Relaxed structures: P63/mmc Mg(0001) on I41md TaP(103)

15 cells of Mg(0001) on 5 of TaP(103), with [25-70] along [3-5-1]; the film is strained by +1.6% and −3.9% in the plane and +0.5% along its normal. The learned potential PET-MAD placed the film on the substrate, for up to three pairs of terminations. DFT then relaxed up to 6 Å on each side of the interface, with the rest of the substrate held and the rest of the film rigid, and the same atoms of each slab alone.

The interface (Mg75P50Ta50), relaxed in r2SCAN+rVV10:
175
Lattice="-8.2942 -7.5478 0 8.2942 -7.5478 0 0 0 38.4" pbc="T T F"
P 0 -14.717 7.584
P -4.976 -7.169 7.584
P -1.659 -7.169 7.584
P 1.659 -7.169 7.584
P 4.977 -7.169 7.584
Ta -1.659 -12.869 7.775
Ta 1.658 -12.869 7.775
Ta -3.318 -5.321 7.775
Ta -0.001 -5.321 7.775
Ta 3.317 -5.321 7.775
Ta -4.978 -9.524 8.137
Ta -1.66 -9.524 8.137
Ta 1.657 -9.524 8.137
Ta 4.975 -9.524 8.137
Ta -0.001 -1.976 8.137
P -3.318 -11.255 8.529
P 0 -11.255 8.529
P 3.317 -11.255 8.529
P -1.659 -3.707 8.529
P 1.659 -3.707 8.529
Ta -6.635 -7.397 9.704
Ta -3.317 -7.397 9.704
Ta 0.001 -7.397 9.704
Ta 3.318 -7.397 9.704
Ta 6.636 -7.397 9.704
Ta -1.659 -11.751 10.448
Ta 1.659 -11.751 10.448
Ta -3.318 -4.203 10.448
Ta 0 -4.203 10.448
Ta 3.318 -4.203 10.448
P -4.977 -9.191 10.495
P -1.659 -9.191 10.495
P 1.658 -9.191 10.495
P 4.976 -9.191 10.495
P -0.001 -1.643 10.495
P 0 -13.575 11.078
P -4.977 -6.027 11.078
P -1.659 -6.027 11.078
P 1.659 -6.027 11.078
P 4.977 -6.027 11.078
Ta -3.318 -9.627 12.325
Ta 0 -9.627 12.325
Ta 3.318 -9.627 12.325
Ta -1.659 -2.079 12.325
Ta 1.659 -2.079 12.325
P -1.659 -11.43 12.95
P 1.659 -11.43 12.95
Ta -6.635 -6.4 12.948
Ta -3.318 -6.4 12.948
Ta 0 -6.4 12.948
Ta 3.318 -6.4 12.948
Ta 6.635 -6.4 12.948
P -3.318 -3.882 12.95
P 0 -3.882 12.95
P 3.318 -3.882 12.95
P -4.978 -8.199 13.581
P -1.659 -8.195 13.576
P 1.658 -8.195 13.57
P 4.977 -8.196 13.577
P 0 -0.652 13.582
Ta -3.317 -11.803 14.823
Ta 0.001 -11.81 14.816
Ta 3.315 -11.809 14.819
Ta -1.662 -4.253 14.825
Ta 1.658 -4.247 14.826
P -6.637 -6.072 15.439
P -0.009 -6.057 15.441
P 3.323 -6.058 15.441
Ta -6.638 -8.589 15.472
Ta -3.319 -8.575 15.463
Ta 0.009 -8.573 15.453
Ta 3.305 -8.573 15.451
Ta 6.636 -8.577 15.468
P -3.313 -6.067 15.454
P 6.628 -6.069 15.452
P -1.647 -10.363 16.025
P 4.963 -10.362 16.033
P -4.974 -10.379 16.082
P 1.655 -10.38 16.063
P -0.006 -2.835 16.089
Ta 0.015 -14.014 17.303
Ta -4.998 -6.456 17.305
Ta -1.64 -6.463 17.323
Ta 4.954 -6.462 17.324
Ta 1.656 -6.413 17.274
Ta -3.24 -10.799 17.852
Ta -0.047 -10.759 17.869
Ta 3.353 -10.76 17.871
Ta -1.746 -3.246 17.869
Ta 1.665 -3.172 17.932
P -3.347 -8.271 17.978
P 6.653 -8.274 17.987
P -6.635 -8.213 17.994
P 0.065 -8.219 17.961
P 3.258 -8.219 17.953
P 1.65 -12.451 18.508
P -1.641 -12.608 18.551
P -3.343 -5.056 18.561
P 0.006 -4.925 18.557
P 3.312 -4.923 18.57
Mg -1.498 -8.817 19.816
Mg 4.791 -8.828 19.849
Mg 1.662 -7.546 20.066
Mg -3.983 -7.155 20.264
Mg 7.271 -7.149 20.265
Mg 1.603 -10.481 20.415
Mg -6.655 -8.919 20.456
Mg -1.319 -5.788 20.524
Mg 4.587 -5.821 20.54
Mg -4.148 -10.343 20.555
Mg 1.613 -4.533 20.625
Mg -0.897 -2.752 20.598
Mg 1.641 -13.497 20.736
Mg -1.229 -11.529 20.738
Mg -3.886 -4.01 20.75
Mg 2.776 -8.851 22.812
Mg -2.766 -8.8 22.862
Mg -0.028 -7.31 22.885
Mg -5.545 -7.387 23.044
Mg 5.479 -7.346 22.953
Mg -0.051 -1.195 23.016
Mg -0.158 -13.286 23.095
Mg 2.655 -11.854 23.136
Mg -2.923 -11.824 23.131
Mg -0.029 -10.261 23.105
Mg 2.709 -5.858 23.068
Mg -2.887 -5.789 23.096
Mg -0.113 -4.305 23.119
Mg -2.783 -2.755 23.14
Mg 2.614 -2.827 23.108
Mg 1.694 -13.348 25.609
Mg -1.071 -11.838 25.609
Mg -3.836 -10.329 25.609
Mg 1.694 -10.329 25.609
Mg -6.601 -8.819 25.609
Mg -1.071 -8.819 25.609
Mg 4.458 -8.819 25.609
Mg -3.836 -7.309 25.609
Mg 1.694 -7.309 25.609
Mg 7.223 -7.309 25.609
Mg -1.071 -5.8 25.609
Mg 4.458 -5.8 25.609
Mg -3.836 -4.29 25.609
Mg 1.694 -4.29 25.609
Mg -1.071 -2.781 25.609
Mg -0.082 -13.352 28.215
Mg -2.847 -11.843 28.215
Mg 2.682 -11.843 28.215
Mg -0.082 -10.333 28.215
Mg -2.847 -8.824 28.215
Mg 2.682 -8.824 28.215
Mg -5.612 -7.314 28.215
Mg -0.082 -7.314 28.215
Mg 5.447 -7.314 28.215
Mg -2.847 -5.805 28.215
Mg 2.682 -5.805 28.215
Mg -0.082 -4.295 28.215
Mg -2.847 -2.785 28.215
Mg 2.682 -2.785 28.215
Mg -0.082 -1.276 28.215
Mg 1.693 -13.346 30.842
Mg -1.071 -11.837 30.842
Mg -3.836 -10.327 30.842
Mg 1.693 -10.327 30.842
Mg -6.601 -8.818 30.842
Mg -1.071 -8.818 30.842
Mg 4.458 -8.818 30.842
Mg -3.836 -7.308 30.842
Mg 1.693 -7.308 30.842
Mg 7.223 -7.308 30.842
Mg -1.071 -5.798 30.842
Mg 4.458 -5.798 30.842
Mg -3.836 -4.289 30.842
Mg 1.693 -4.289 30.842
Mg -1.072 -2.779 30.842

The strained slab of P63/mmc Mg(0001) alone (Mg75), relaxed in r2SCAN+rVV10:
75
Lattice="-8.2942 -7.5478 0 8.2942 -7.5478 0 0 0 24" pbc="T T F"
Mg 1.663 -13.298 6.78
Mg -1.101 -11.791 6.771
Mg -3.865 -10.278 6.773
Mg 1.66 -10.277 6.774
Mg -6.633 -8.769 6.774
Mg -1.104 -8.769 6.777
Mg 4.425 -8.769 6.778
Mg -3.867 -7.26 6.774
Mg 1.662 -7.258 6.778
Mg 7.19 -7.258 6.773
Mg 4.428 -5.75 6.773
Mg -1.103 -5.75 6.78
Mg -3.865 -4.241 6.776
Mg 1.667 -4.241 6.771
Mg -1.101 -2.728 6.767
Mg -0.102 -13.302 9.402
Mg -2.866 -11.793 9.397
Mg 2.664 -11.79 9.4
Mg -0.101 -10.285 9.402
Mg -2.866 -8.775 9.404
Mg 2.664 -8.772 9.402
Mg -5.629 -7.264 9.401
Mg -0.1 -7.265 9.403
Mg 5.43 -7.266 9.402
Mg -2.865 -5.756 9.404
Mg 2.665 -5.755 9.404
Mg -0.099 -4.243 9.396
Mg -2.864 -2.735 9.4
Mg 2.664 -2.733 9.4
Mg -0.1 -1.225 9.402
Mg 1.662 -13.3 11.999
Mg -1.103 -11.791 11.999
Mg -3.867 -10.281 11.999
Mg 1.662 -10.281 11.999
Mg -6.632 -8.772 11.999
Mg -1.103 -8.772 11.999
Mg 4.427 -8.772 11.999
Mg -3.867 -7.262 11.999
Mg 1.662 -7.262 11.999
Mg 7.192 -7.262 11.999
Mg -1.103 -5.752 11.999
Mg 4.427 -5.753 11.999
Mg -3.867 -4.243 11.999
Mg 1.662 -4.243 11.999
Mg -1.103 -2.733 11.999
Mg -0.114 -13.305 14.605
Mg -2.879 -11.795 14.605
Mg 2.651 -11.795 14.605
Mg -0.114 -10.286 14.605
Mg -2.878 -8.776 14.605
Mg 2.651 -8.776 14.605
Mg -5.643 -7.267 14.605
Mg -0.114 -7.267 14.605
Mg 5.416 -7.267 14.605
Mg -2.879 -5.757 14.605
Mg 2.651 -5.757 14.605
Mg -0.114 -4.248 14.605
Mg -2.878 -2.738 14.605
Mg 2.651 -2.738 14.605
Mg -0.114 -1.228 14.605
Mg 1.662 -13.299 17.233
Mg -1.103 -11.789 17.233
Mg -3.868 -10.28 17.233
Mg 1.662 -10.28 17.233
Mg -6.632 -8.77 17.233
Mg -1.103 -8.77 17.233
Mg 4.427 -8.77 17.233
Mg -3.868 -7.261 17.233
Mg 1.662 -7.261 17.233
Mg 7.191 -7.261 17.233
Mg -1.103 -5.751 17.233
Mg 4.427 -5.751 17.233
Mg -3.868 -4.241 17.233
Mg 1.662 -4.242 17.233
Mg -1.103 -2.732 17.233
